Relaxed point defects in KNa3Ga4Se6 (C2/m)

Each is one defect in a periodic cell, named by the atoms that it adds and removes. Nearby atoms may have rearranged, and its site needn't be the most stable one. Unless it was free, the lattice is the bulk crystal's, which may come from another functional.

Na in place of one Se atom (Ga16K4Na13Se23, charge +1), relaxed in r2SCAN+rVV10:
56
Lattice="-5.7679 -5.9883 8.3342 -5.7679 5.9883 8.3342 -8.062 -5.9883 -8.329" pbc="T T T"
Na -9.269 -4.19 -4.212
Se -11.588 -8.323 -2.263
Se -5.203 -3.573 -2.298
Se -8.064 -6.009 -2.18
Se -11.546 -3.969 -2.215
Ga -7.482 -3.78 -1.18
Ga -3.649 -1.98 -1.24
Ga -9.891 -2.429 -1.149
K -13.691 -0.063 -0.084
K -10.502 -6.103 0.092
K -6.835 0.26 0.365
Ga -13.814 -8.017 1.235
Ga -13.836 -3.961 1.238
Ga -7.043 -3.998 1.23
Ga -3.592 -1.932 1.166
Ga -10.318 -2.161 1.261
Se -2.446 0 2.135
Se -12.596 -2.114 2.215
Se -12.573 -9.855 2.274
Se -5.765 -2.127 2.271
Se -9.42 -0.089 2.327
Se -12.959 -6.006 2.439
Se -9.17 -3.98 2.461
Na -15.492 -5.832 3.688
Na -11.138 -7.827 3.781
Na -11.518 -3.958 4.148
Na -8.014 -6.048 4.224
Na -4.714 -4.079 4.153
Na -15.001 -1.92 4.17
Na -8.05 -1.949 4.212
Na -4.526 -0.082 4.194
Na -11.623 0.044 4.231
Na -8.09 1.81 4.183
Na -13.265 -6.775 5.68
Se -10.428 -2.03 6.035
Se -16.675 -6.29 6.138
Se -10.342 -5.919 6.063
Se -13.822 -3.88 6.117
Se -6.711 -0.058 6.094
Se -7.138 3.747 6.121
Se -7.02 -3.908 6.158
Ga -16.048 -4.125 7.139
Ga -9.287 -3.917 7.115
Ga -5.725 -2.058 7.14
Ga -12.612 -1.957 7.135
Ga -5.732 1.938 7.139
K -9.294 0.173 8.213
Ga -9.265 -3.98 9.546
Ga -16.116 -4.093 9.559
Ga -12.544 -1.998 9.562
Se -14.786 -2.231 10.5
Se -8.048 2.256 10.487
Se -7.972 -2.173 10.557
Se -11.635 0.041 10.561
Se -11.353 -3.751 10.789
Na -10.373 -1.888 12.709

Na in place of one Se atom (Ga16K4Na13Se23, charge +3), relaxed in r2SCAN+rVV10:
56
Lattice="-5.7679 -5.9883 8.3342 -5.7679 5.9883 8.3342 -8.062 -5.9883 -8.329" pbc="T T T"
Na -9.256 -4.305 -4.251
Se -4.879 -3.753 -2.358
Se -11.601 -8.199 -2.264
Se -7.974 -6.021 -2.154
Se -11.596 -3.893 -2.202
Ga -3.544 -1.98 -1.24
Ga -6.729 -4.336 -1.019
Ga -10.749 -2.061 -0.974
K -10.519 -6.071 0.081
Ga -13.815 -8.051 1.244
Ga -3.579 -1.954 1.159
Ga -13.857 -4.001 1.255
Ga -6.953 -3.954 1.362
Ga -10.309 -2.042 1.401
Se -12.623 -2.1 2.194
Se -2.503 -0.034 2.179
Se -12.553 -9.849 2.329
Se -9.168 -3.955 2.316
Se -5.758 -2.083 2.274
Se -9.34 -0.033 2.304
Se -12.992 -6.024 2.47
Na -15.62 -5.921 3.575
Na -11.118 -7.853 3.809
Na -11.513 -3.971 4.116
Na -15.029 -1.953 4.148
Na -8.005 -6.056 4.212
Na -4.7 -4.03 4.181
Na -8.062 -1.939 4.22
Na -11.574 -0.025 4.169
Na -4.596 -0.05 4.176
Na -8.019 1.853 4.19
Na -13.27 -6.527 5.503
Se -10.337 -5.984 6.025
Se -10.434 -2.087 6.013
Se -16.869 -6.089 6.056
Se -13.891 -3.854 6.09
Se -7.019 -3.899 6.111
Se -6.742 -0.06 6.081
Se -7.052 3.8 6.144
Ga -9.271 -3.962 7.09
Ga -12.584 -2.057 7.138
Ga -5.743 -2.047 7.139
Ga -16.099 -3.975 7.164
Ga -5.823 1.913 7.158
K -5.777 -5.929 8.328
K -9.148 -0.048 8.3
K -12.557 -5.711 8.633
Ga -9.278 -4.027 9.528
Ga -16.128 -4.045 9.579
Ga -12.555 -2.016 9.56
Se -14.783 -2.196 10.501
Se -8.064 2.24 10.488
Se -7.956 -2.281 10.59
Se -11.609 0.029 10.56
Se -11.362 -3.761 10.767
Na -10.431 -1.877 12.649

Na in place of one Se atom (Ga16K4Na13Se23, charge -1), relaxed in r2SCAN+rVV10:
56
Lattice="-5.7679 -5.9883 8.3342 -5.7679 5.9883 8.3342 -8.062 -5.9883 -8.329" pbc="T T T"
Na -9.202 -4.07 -3.978
Se -11.614 -8.043 -2.191
Se -7.925 -6.019 -2.188
Se -11.608 -3.851 -2.233
Ga -6.918 -3.611 -1.59
Ga -10.047 -1.853 -1.625
Ga -3.43 -2.118 -1.203
K -10.428 -5.891 0.058
K -13.861 -0.042 0.113
K -6.926 0.071 0.275
Ga -10.341 -2.022 0.947
Ga -6.919 -3.965 0.956
Ga -3.534 -1.97 1.22
Ga -13.84 -8.04 1.302
Ga -13.851 -4.015 1.284
Se -9.113 -8.119 2.171
Se -9.094 -3.826 2.221
Se -12.568 -2.185 2.23
Se -12.594 -9.869 2.343
Se -5.706 -2.12 2.278
Se -9.437 -0.01 2.295
Se -2.473 -0.011 2.275
Se -12.995 -6.062 2.511
Na -15.599 -5.895 3.979
Na -11.386 -4.085 4.031
Na -11.067 -8.253 4.133
Na -8.076 -5.946 4.127
Na -4.733 -3.999 4.199
Na -14.922 -1.904 4.186
Na -8.083 -1.922 4.165
Na -11.571 -0.078 4.209
Na -4.593 0.008 4.25
Na -8.025 1.868 4.182
Na -13.236 -6.811 5.572
Se -10.315 -6.083 6.09
Se -17.464 -5.841 6.123
Se -13.974 -3.978 6.111
Se -10.491 -2.214 6.054
Se -10.186 1.899 6.148
Se -7.05 -3.889 6.177
Se -6.795 -0.049 6.154
Se -6.958 3.853 6.16
Ga -16.258 -4.006 7.116
Ga -12.704 -2.049 7.112
Ga -9.296 -4.029 7.152
Ga -5.766 -2.017 7.186
Ga -5.719 1.949 7.162
K -9.215 -0.127 8.406
Ga -16.153 -4.036 9.55
Ga -12.629 -2.015 9.543
Ga -9.281 -4.044 9.597
Se -11.684 -0.004 10.54
Se -8.044 2.184 10.587
Se -11.448 -3.843 10.71
Se -8.007 -2.237 10.652
Na -10.455 -1.883 12.596

Na in place of one Se atom (Ga16K4Na13Se23, charge -3), relaxed in r2SCAN+rVV10:
56
Lattice="-5.7679 -5.9883 8.3342 -5.7679 5.9883 8.3342 -8.062 -5.9883 -8.329" pbc="T T T"
Na -9.181 -4.329 -3.915
Se -7.915 -6.142 -2.158
Se -11.618 -3.774 -2.24
Se -11.644 -8.016 -2.089
Ga -6.918 -3.725 -1.651
Ga -10.004 -1.821 -1.51
Ga -3.586 -2.08 -1.307
K -10.355 -5.813 0.025
K -0.125 -0.021 0.056
K -6.839 0.061 0.09
Ga -6.957 -3.924 0.928
Ga -10.444 -1.984 1.028
Ga -3.561 -1.777 1.14
Ga -13.89 -3.882 1.21
Ga -13.899 -7.943 1.395
Se -9.139 -8.11 2.118
Se -12.845 -5.875 2.234
Se -5.726 -2.076 2.247
Se -12.604 -9.871 2.263
Se -9.113 -3.78 2.256
Se -12.664 -2.103 2.333
Se -9.397 0.022 2.306
Se -2.461 0.05 2.343
Se -15.696 -7.997 3.032
Na -8.196 -5.957 4.073
Na -15.488 -5.444 4.075
Na -11.442 -4.117 4.068
Na -10.917 -8.758 4.165
Na -4.801 -3.973 4.209
Na -15.01 -1.895 4.175
Na -8.097 -1.909 4.216
Na -7.944 1.846 4.162
Na -11.462 -0.218 4.339
Na -4.608 0.048 4.253
Na -13.401 -7.266 5.038
Se -10.655 -6.482 5.653
Se -7.062 3.923 6.049
Se -17.437 -5.842 6.124
Se -13.989 -4.017 6.07
Se -7.027 -3.852 6.104
Se -10.463 -2.353 6.093
Se -6.774 0.001 6.192
Se -10.137 1.686 6.383
Ga -16.248 -4.002 7.115
Ga -12.641 -2.146 7.112
Ga -5.754 2.087 7.109
Ga -9.35 -4.441 7.247
Ga -5.869 -2.05 7.24
K -9.086 -0.433 8.56
Ga -16.146 -4.042 9.526
Ga -12.628 -2.093 9.546
Ga -9.036 -3.668 9.659
Se -8.13 2.236 10.411
Se -11.73 0.005 10.486
Se -11.425 -3.848 10.716
Na -10.429 -1.823 12.532

Na in place of one Se atom (Ga16K4Na13Se23, charge +2, atomic moments summing to 0.6 μB), relaxed in r2SCAN+rVV10:
56
Lattice="-5.7679 -5.9883 8.3342 -5.7679 5.9883 8.3342 -8.062 -5.9883 -8.329" pbc="T T T"
Na -9.275 -4.213 -4.25
Se -11.592 -8.335 -2.27
Se -5.196 -3.601 -2.263
Se -8.069 -5.99 -2.152
Se -11.53 -3.98 -2.181
Ga -3.647 -1.967 -1.251
Ga -7.417 -3.835 -1.126
Ga -9.939 -2.439 -1.095
K -10.526 -6.145 0.099
Ga -13.823 -8.026 1.23
Ga -13.84 -3.975 1.24
Ga -3.577 -1.928 1.156
Ga -7.011 -3.978 1.322
Ga -10.309 -2.13 1.35
Se -2.455 0.002 2.123
Se -12.594 -2.11 2.191
Se -12.572 -9.856 2.274
Se -5.753 -2.106 2.273
Se -9.396 -0.074 2.315
Se -12.978 -6.008 2.44
Se -9.172 -3.981 2.441
Na -15.556 -5.859 3.621
Na -11.153 -7.843 3.798
Na -11.542 -3.962 4.147
Na -8.01 -6.077 4.215
Na -4.721 -4.068 4.151
Na -15.021 -1.911 4.173
Na -8.046 -1.93 4.218
Na -4.512 -0.068 4.205
Na -11.617 0.049 4.234
Na -8.061 1.825 4.179
Na -13.364 -6.68 5.649
Se -10.353 -5.93 6.033
Se -10.431 -2.036 6.025
Se -16.584 -6.314 6.147
Se -7.03 -3.908 6.131
Se -13.821 -3.833 6.111
Se -6.703 -0.058 6.09
Se -7.133 3.753 6.123
Ga -16.029 -4.105 7.136
Ga -9.291 -3.934 7.09
Ga -5.729 -2.069 7.13
Ga -12.599 -1.946 7.135
Ga -5.749 1.941 7.136
K -19.467 -6.031 8.238
K -9.267 0.139 8.219
K -12.581 -5.725 8.669
Ga -9.271 -3.986 9.525
Ga -16.126 -4.082 9.559
Ga -12.553 -1.998 9.566
Se -14.792 -2.231 10.505
Se -7.982 -2.192 10.541
Se -8.045 2.266 10.48
Se -11.624 0.043 10.556
Se -11.352 -3.746 10.777
Na -10.355 -1.911 12.726

Ga in place of one K atom (Ga17K3Na12Se24, charge +2), relaxed in r2SCAN+rVV10:
56
Lattice="-5.7679 -5.9883 8.3342 -5.7679 5.9883 8.3342 -8.062 -5.9883 -8.329" pbc="T T T"
Na -9.202 -4.106 -4.206
Se -11.594 -8.102 -2.281
Se -11.589 -3.882 -2.269
Se -8.162 -2.127 -2.31
Se -7.874 -5.992 -2.236
Ga -6.905 -3.957 -1.229
Ga -10.358 -2.048 -1.222
Ga -3.477 -1.991 -1.212
K -10.346 -5.992 0.027
Ga -13.869 -7.96 1.211
Ga -13.869 -4.024 1.209
Ga -6.926 -3.963 1.218
Ga -3.467 -2.054 1.212
Ga -10.345 -1.992 1.211
Se -12.709 -10.018 1.988
Se -12.7 -1.965 1.977
Se -2.264 0.002 1.97
Se -9.364 -0.001 2.224
Se -9.145 -8.152 2.294
Se -12.827 -5.992 2.288
Se -9.14 -3.825 2.303
Se -5.67 -2.122 2.283
Na -11.553 -7.916 4.111
Na -11.557 -4.074 4.113
Na -14.965 -1.879 4.135
Na -11.524 0.003 4.131
Na -4.552 -0.002 4.105
Na -15.035 -5.984 4.219
Na -8.071 -5.994 4.194
Na -4.629 -4.106 4.189
Na -8.037 -1.916 4.214
Na -8.041 1.929 4.219
Se -13.926 -3.867 6.044
Se -10.455 -2.164 6.023
Se -6.765 0.002 6.038
Se -10.452 2.162 6.034
Se -10.231 -5.989 6.105
Se -6.896 -4.026 6.348
Se -6.886 4.029 6.338
Se -17.33 -5.992 6.353
Ga -9.251 -3.996 7.118
Ga -16.128 -3.938 7.116
Ga -12.668 -2.028 7.11
Ga -5.727 -1.967 7.118
Ga -5.726 1.972 7.115
K -12.683 -5.988 8.332
K -9.248 0.004 8.302
Ga -5.769 5.985 8.333
Ga -16.117 -3.999 9.54
Ga -9.236 -3.939 9.551
Ga -12.692 -2.031 9.557
Se -11.432 -3.86 10.636
Se -8.006 -2.104 10.597
Se -11.719 0.001 10.564
Se -8 2.112 10.609
Na -10.388 -1.879 12.53

Ga in place of one K atom (Ga17K3Na12Se24, charge -2), loosely relaxed in r2SCAN+rVV10:
56
Lattice="-5.7679 -5.9883 8.3342 -5.7679 5.9883 8.3342 -8.062 -5.9883 -8.329" pbc="T T T"
Na -9.22 -4.102 -4.159
Se -11.621 -8.186 -2.25
Se -8.143 -2.121 -2.278
Se -7.898 -6.001 -2.178
Se -11.598 -3.834 -2.232
Ga -6.892 -3.954 -1.219
Ga -10.369 -2.016 -1.194
Ga -3.463 -1.908 -1.236
K -10.49 -6.024 0.003
K -6.932 -0.018 0.014
Ga -13.727 -8.135 1.187
Ga -6.937 -3.96 1.21
Ga -13.733 -3.863 1.209
Ga -3.465 -2.01 1.206
Ga -10.386 -1.935 1.248
Se -9.169 -8.171 2.24
Se -12.876 -5.99 2.232
Se -9.167 -3.854 2.243
Se -2.432 -0.009 2.217
Se -12.583 -10.132 2.3
Se -5.695 -2.126 2.28
Se -12.584 -1.881 2.292
Se -9.232 -0.026 2.283
Na -8.231 -6.019 4.039
Na -11.605 -7.948 4.068
Na -15.03 -6.006 4.102
Na -11.593 -4.052 4.083
Na -4.619 -4.113 4.15
Na -14.997 -1.909 4.191
Na -4.575 -0.011 4.237
Na -7.992 -1.976 4.28
Na -11.416 -0.012 4.261
Na -7.999 1.958 4.27
Se -7.041 -4.276 6.041
Se -17.172 -6.006 6.115
Se -10.412 -6.003 6.072
Se -13.908 -3.902 6.061
Se -10.42 -2.162 6.089
Se -6.727 0.034 6.099
Se -10.426 2.155 6.084
Se -7.018 4.21 6.07
Ga -5.94 -2.167 7.045
Ga -9.234 -4.1 7.089
Ga -16.141 -3.994 7.136
Ga -12.659 -2.061 7.115
Ga -5.896 2.153 7.074
Ga -5.803 -5.998 8.2
K -9.111 0 8.318
Ga -9.234 -4.001 9.531
Ga -12.704 -2.06 9.543
Ga -16.163 -4.105 9.58
Se -11.699 -0.015 10.504
Se -11.461 -3.889 10.616
Se -8.004 -2.175 10.567
Se -7.987 2.164 10.582
Na -10.379 -1.909 12.484

Ga in place of one K atom (Ga17K3Na12Se24, charge -4), loosely relaxed in r2SCAN+rVV10:
56
Lattice="-5.7679 -5.9883 8.3342 -5.7679 5.9883 8.3342 -8.062 -5.9883 -8.329" pbc="T T T"
Se -6.95 -4.39 -6.035
Na -9.186 -4.105 -4.105
Se -11.725 -8.126 -2.278
Se -7.846 -6.035 -2.205
Se -11.566 -3.839 -2.186
Se -8.156 -2.089 -2.167
Ga -3.44 -1.916 -1.269
Ga -6.932 -4.034 -1.199
Ga -10.396 -1.985 -1.142
K -10.385 -6.197 0.064
Ga -13.567 -8.134 1.219
Ga -6.858 -3.983 1.21
Ga -13.755 -3.833 1.243
Ga -3.403 -1.919 1.154
Ga -10.375 -1.976 1.284
Se -5.673 -2.012 2.123
Se -9.107 -3.901 2.196
Se -9.238 -0.013 2.198
Se -2.461 0.068 2.202
Se -12.846 -5.809 2.316
Se -12.553 -2.011 2.375
Se -9.587 -8.209 2.638
Na -8.196 -6.053 4.033
Na -15.078 -5.961 4.138
Na -4.597 -4.035 4.114
Na -7.723 -1.989 4.084
Na -4.628 0.125 4.147
Na -11.828 -7.97 4.221
Na -11.502 -4.027 4.188
Na -15.027 -1.843 4.216
Na -8.075 1.94 4.174
Na -11.346 -0.03 4.288
Se -9.905 -2.117 5.713
Se -14.072 -3.917 5.972
Se -6.762 0.237 6.037
Se -7.004 4.002 5.985
Se -10.356 -5.966 6.102
Se -6.885 -4.451 6.053
Se -17.251 -5.997 6.199
Se -10.445 2.126 6.18
Ga -9.084 -3.982 7.022
Ga -12.307 -2.238 7.105
Ga -6.1 -2.112 7.097
Ga -5.796 2.145 7.116
Ga -16.193 -3.899 7.166
K -12.697 -5.769 8.298
K -9.136 -0.141 8.299
Ga -9.273 -3.872 9.507
Ga -13.047 -1.85 9.521
Ga -16.301 -4.028 9.656
Se -7.989 2.215 10.535
Se -11.475 -3.77 10.594
Se -7.933 -2.147 10.644
Se -11.571 0.088 10.585
Na -10.35 -1.891 12.467
Ga -11.555 -0.07 16.398

Ga in place of one Na atom (Ga17K4Na11Se24, charge +2), loosely relaxed in r2SCAN+rVV10:
56
Lattice="-5.7679 -5.9883 8.3342 -5.7679 5.9883 8.3342 -8.062 -5.9883 -8.329" pbc="T T T"
Na -9.187 -4.148 -4.16
Se -11.578 -8.118 -2.312
Se -11.583 -3.868 -2.283
Se -8.064 -2.202 -2.319
Se -7.874 -5.998 -2.241
Ga -10.246 -2.07 -1.305
Ga -6.869 -4.009 -1.223
Ga -3.414 -2.061 -1.197
K -10.366 -5.995 -0.041
K -13.758 -0.009 0.015
Ga -10.368 -1.972 1.149
Ga -13.755 -8.038 1.239
Ga -13.773 -3.965 1.237
Ga -6.946 -4.008 1.2
Ga -3.632 -1.95 1.224
Se -9.194 -8.131 2.193
Se -9.188 -3.857 2.203
Se -12.566 -2.129 2.247
Se -9.374 -0.005 2.204
Se -2.485 -0.012 2.224
Se -12.568 -9.869 2.277
Se -5.775 -2.112 2.278
Se -13.177 -6.001 2.659
Ga -15.487 -5.999 3.551
Na -11.45 -7.927 4.217
Na -8.089 -5.996 4.187
Na -11.463 -4.058 4.216
Na -4.753 -4.04 4.192
Na -14.933 -1.856 4.185
Na -8.099 -1.925 4.186
Na -11.48 -0.011 4.193
Na -4.641 -0.003 4.173
Na -8.101 1.911 4.183
Se -16.758 -5.994 5.651
Se -13.825 -3.809 6.05
Se -10.398 -2.121 6.085
Se -6.773 -0.013 6.14
Se -10.401 2.109 6.092
Se -10.169 -5.997 6.198
Se -6.946 -3.846 6.187
Se -6.951 3.831 6.172
Ga -16.024 -3.922 7.03
Ga -9.184 -3.942 7.137
Ga -12.627 -1.99 7.124
Ga -5.691 -1.959 7.129
Ga -5.712 1.943 7.129
K -12.746 -6.005 8.275
K -9.291 0.008 8.323
Ga -16.151 -4.032 9.486
Ga -12.709 -1.995 9.544
Ga -9.397 -4.06 9.559
Se -11.538 -3.893 10.626
Se -7.967 -2.079 10.6
Se -11.705 -0.005 10.619
Se -7.955 2.084 10.655
Na -10.52 -1.961 12.528

Ga in place of one Na atom (Ga17K4Na11Se24, charge -2), relaxed in r2SCAN+rVV10:
56
Lattice="-5.7679 -5.9883 8.3342 -5.7679 5.9883 8.3342 -8.062 -5.9883 -8.329" pbc="T T T"
Na -9.252 -4.038 -4.205
Se -7.96 -5.939 -2.287
Se -11.603 -3.868 -2.265
Se -11.685 -8.118 -2.185
Se -8.081 -2.104 -2.21
Ga -3.508 -2.075 -1.268
Ga -6.904 -4.017 -1.206
Ga -10.34 -2.011 -1.246
K -10.256 -5.997 -0.069
Ga -13.849 -4.024 1.192
Ga -6.932 -3.994 1.229
Ga -3.435 -2.068 1.189
Ga -10.401 -2.031 1.183
Ga -13.95 -7.944 1.29
Se -12.629 -5.981 2.04
Se -12.65 -9.874 2.222
Se -9.124 -8.135 2.219
Se -12.637 -2.129 2.198
Se -5.688 -2.141 2.225
Se -9.374 -0.013 2.181
Se -9.168 -3.857 2.256
Se -2.45 -0.147 2.269
Na -11.558 -8.018 4.094
Na -8.121 -6.008 4.147
Na -11.56 -0.02 4.114
Na -4.629 -0.011 4.117
Na -7.989 1.876 4.071
Ga -14.72 -5.903 4.242
Na -11.647 -4.148 4.168
Na -4.655 -4.078 4.213
Na -15.037 -1.968 4.152
Na -8.123 -1.9 4.165
Se -10.339 -6.222 5.862
Se -10.532 -2.1 5.93
Se -7.078 -3.877 5.997
Se -7.023 3.822 6.026
Se -17.147 -5.982 6.118
Se -6.792 -0.025 6.092
Se -10.44 1.968 6.109
Se -13.888 -3.729 6.165
Ga -9.448 -4.118 7.135
Ga -16.139 -3.961 7.115
Ga -12.645 -1.874 7.144
Ga -5.787 1.995 7.096
Ga -5.909 -2.098 7.162
K -5.89 -5.951 8.296
K -12.535 -5.885 8.327
K -9.259 -0.236 8.38
Ga -16.165 -3.98 9.53
Ga -8.833 -3.824 9.57
Ga -12.603 -2.005 9.573
Se -11.336 -3.804 10.586
Se -8.013 2.01 10.558
Se -11.699 0.032 10.659
Se -7.823 -1.653 11.05
Na -10.374 -1.888 12.509

Ga in place of one Na atom (Ga17K4Na11Se24, charge -4), loosely relaxed in r2SCAN+rVV10:
56
Lattice="-5.7679 -5.9883 8.3342 -5.7679 5.9883 8.3342 -8.062 -5.9883 -8.329" pbc="T T T"
Na -9.269 -4.104 -4.177
Se -8.08 -2.23 -2.306
Se -11.601 -8.116 -2.225
Se -7.944 -6.061 -2.238
Se -11.605 -3.827 -2.228
Ga -6.864 -4.072 -1.228
Ga -10.287 -2.04 -1.189
Ga -3.532 -1.794 -1.222
K -6.661 -0.103 -0.096
K -10.423 -5.893 -0.004
Ga -13.817 -7.935 1.221
Ga -6.8 -4.003 1.202
Ga -3.052 -2.358 1.244
Ga -10.211 -1.923 1.239
Ga -14.43 -3.496 1.452
Se -12.885 -5.914 2.142
Se -9.097 0.114 2.138
Se -12.602 -9.893 2.155
Se -9.19 -8.067 2.217
Se -9.044 -3.866 2.235
Se -5.62 -2.166 2.218
Se -12.323 -1.86 2.31
Se -2.461 -0.004 2.335
Na -11.548 -3.934 3.986
Na -11.631 -7.833 4.064
Na -8.065 -5.983 4.107
Na -15.071 -2.087 4.106
Na -7.973 -1.945 4.096
Ga -14.83 -6.027 4.206
Na -4.621 -0.008 4.161
Na -11.422 0.093 4.152
Na -8.076 1.935 4.172
Na -4.838 -4.069 4.317
Se -10.358 -5.75 5.729
Se -7.034 3.935 5.863
Se -13.873 -3.956 6.037
Se -6.814 -0.09 5.969
Se -10.46 2.139 5.982
Se -7.026 -3.923 6.167
Se -10.417 -2.009 6.167
Se -17.254 -6.03 6.328
Ga -16.117 -4.016 7.088
Ga -9.326 -4.017 7.064
Ga -12.69 -2.047 7.107
Ga -5.806 -1.991 7.122
Ga -5.934 2.064 7.24
K -9.131 0.194 8.361
K -5.933 5.775 8.399
Ga -9.229 -4.102 9.515
Ga -16.105 -3.97 9.509
Ga -12.71 -2.047 9.54
Se -8.03 -2.194 10.473
Se -11.659 -0.089 10.548
Se -11.441 -3.872 10.604
Se -8.328 1.431 11.263
Na -10.298 -1.831 12.515

Ga in place of one Na atom (Ga17K4Na11Se24, charge +1, atomic moments summing to 0.7 μB), relaxed in r2SCAN+rVV10:
56
Lattice="-5.7679 -5.9883 8.3342 -5.7679 5.9883 8.3342 -8.062 -5.9883 -8.329" pbc="T T T"
Na -9.212 -4.134 -4.167
Se -11.6 -8.126 -2.287
Se -11.6 -3.861 -2.266
Se -8.144 -2.122 -2.34
Se -7.919 -5.997 -2.24
Ga -6.911 -3.972 -1.247
Ga -3.415 -2.05 -1.198
Ga -10.328 -2.032 -1.246
K -10.38 -5.991 -0.004
Ga -13.812 -8.033 1.219
Ga -13.824 -3.968 1.214
Ga -6.951 -3.971 1.186
Ga -10.379 -2.003 1.195
Ga -3.496 -2.019 1.24
Se -9.164 -8.133 2.231
Se -5.706 -2.126 2.25
Se -9.387 -0.005 2.226
Se -2.441 -0.007 2.215
Se -12.593 -9.861 2.275
Se -12.905 -5.999 2.347
Se -9.157 -3.852 2.25
Se -12.593 -2.135 2.253
Ga -15.14 -6.002 3.958
Na -11.484 -7.905 4.19
Na -8.09 -5.993 4.169
Na -11.492 -4.088 4.184
Na -4.685 -4.08 4.153
Na -14.968 -1.88 4.171
Na -8.073 -1.903 4.17
Na -11.525 -0.006 4.181
Na -4.608 -0.004 4.156
Na -8.085 1.89 4.163
Se -17.027 -5.993 5.944
Se -13.905 -3.885 6.024
Se -6.975 -3.859 6.104
Se -10.442 -2.136 6.066
Se -6.762 -0.01 6.102
Se -10.441 2.119 6.085
Se -6.981 3.841 6.082
Se -10.193 -5.998 6.189
Ga -16.105 -3.961 7.085
Ga -9.189 -3.95 7.133
Ga -12.669 -2.026 7.092
Ga -5.738 -1.998 7.114
Ga -5.75 1.985 7.11
K -19.544 -5.999 8.316
K -12.719 -5.997 8.318
K -9.235 -0.007 8.324
Ga -16.158 -4.002 9.526
Ga -12.713 -2.029 9.524
Ga -9.271 -3.989 9.57
Se -11.717 -0.003 10.529
Se -11.472 -3.871 10.6
Se -7.964 -2.078 10.638
Se -7.96 2.065 10.664
Na -10.446 -1.918 12.488

Ga in place of one Na atom (Ga17K4Na11Se24, charge -3, atomic moments summing to 0.6 μB), loosely relaxed in r2SCAN+rVV10:
56
Lattice="-5.7679 -5.9883 8.3342 -5.7679 5.9883 8.3342 -8.062 -5.9883 -8.329" pbc="T T T"
Na -9.249 -4.063 -4.156
Se -11.59 -8.128 -2.23
Se -7.921 -6.043 -2.227
Se -11.661 -3.864 -2.183
Se -8.112 -2.248 -2.207
Ga -3.52 -1.836 -1.341
Ga -6.879 -4.068 -1.17
Ga -10.345 -2.044 -1.171
K -10.356 -5.932 0
K -6.76 -0.104 -0.039
K -0.142 -0.063 0.013
Ga -3.133 -2.06 1.089
Ga -13.779 -7.986 1.24
Ga -6.821 -4.011 1.254
Ga -10.363 -2.011 1.259
Se -12.732 -6.056 2.138
Se -12.607 -9.956 2.202
Se -9.159 -8.106 2.226
Se -5.59 -2.177 2.221
Se -9.252 0.022 2.187
Se -9.076 -3.865 2.275
Se -12.539 -2.036 2.309
Se -2.495 0.06 2.322
Na -11.588 -4.042 4.02
Na -11.623 -7.899 4.091
Ga -14.666 -6.022 4.104
Na -8.068 -6.003 4.117
Na -7.972 -1.93 4.105
Na -11.512 0.011 4.124
Na -4.638 -4.103 4.222
Na -15.005 -2.005 4.167
Na -4.647 -0.023 4.182
Na -8.103 1.876 4.15
Se -10.337 -5.823 5.824
Se -7.047 3.875 5.855
Se -6.804 -0.069 6.043
Se -10.479 2.134 6.013
Se -13.849 -3.933 6.119
Se -7.015 -3.893 6.09
Se -10.429 -2.038 6.112
Se -17.224 -6.022 6.266
Ga -16.108 -4.015 7.108
Ga -9.286 -3.992 7.062
Ga -12.662 -2.03 7.133
Ga -5.781 -2.022 7.139
Ga -5.913 2.033 7.235
K -9.133 0.188 8.4
Ga -16.133 -3.994 9.529
Ga -9.228 -4.014 9.511
Ga -6.623 2.881 9.484
Ga -12.687 -2.027 9.559
Se -8.015 -2.145 10.513
Se -11.45 -3.877 10.581
Se -11.632 -0.072 10.609
Se -7.968 1.612 11.147
Na -10.313 -1.909 12.522

Ga in place of one Se atom (Ga17K4Na12Se23, charge +1), relaxed in r2SCAN+rVV10:
56
Lattice="-5.7679 -5.9883 8.3342 -5.7679 5.9883 8.3342 -8.062 -5.9883 -8.329" pbc="T T T"
Na -9.264 -4.387 -4.283
Se -11.617 -8.047 -2.265
Se -11.563 -3.796 -2.261
Se -7.894 -5.977 -2.222
Ga -8.278 -2.316 -2.123
Ga -6.667 -3.992 -1.35
Ga -10.504 -1.791 -1.288
Ga -3.369 -2.032 -1.236
K -10.429 -5.958 0.019
K -0.051 0.052 0.075
Ga -6.934 -3.928 1.129
Ga -13.825 -3.997 1.232
Ga -10.392 -1.952 1.176
Ga -3.489 -2.044 1.173
Ga -13.823 -7.998 1.267
Se -9.126 -8.088 2.24
Se -9.139 -3.807 2.168
Se -5.708 -2.098 2.192
Se -9.365 0.026 2.221
Se -2.526 -0.038 2.212
Se -12.883 -6 2.346
Se -12.596 -2.129 2.253
Se -12.576 -9.807 2.364
Na -15.191 -5.862 4.137
Na -4.675 -3.991 4.123
Na -7.982 1.923 4.126
Na -11.311 -7.945 4.175
Na -8.05 -5.947 4.156
Na -11.523 -4.11 4.152
Na -14.982 -1.94 4.157
Na -8.081 -1.885 4.158
Na -11.505 -0.039 4.155
Na -4.645 0.023 4.162
Se -10.481 -2.161 6.043
Se -10.228 -6.016 6.123
Se -17.352 -5.833 6.116
Se -13.964 -3.904 6.1
Se -7.013 -3.831 6.095
Se -6.755 0.01 6.113
Se -10.22 1.989 6.08
Se -6.923 3.895 6.084
Ga -9.222 -3.963 7.132
Ga -16.203 -3.908 7.142
Ga -12.674 -2.05 7.118
Ga -5.758 -1.988 7.147
Ga -5.734 2.009 7.127
K -12.611 -5.831 8.44
K -9.153 -0.135 8.388
Ga -12.684 -1.98 9.541
Ga -16.162 -3.958 9.574
Ga -9.234 -3.967 9.573
Se -11.694 0.057 10.497
Se -8.007 2.13 10.572
Se -11.424 -3.776 10.652
Se -7.935 -2.21 10.722
Na -10.382 -1.825 12.509
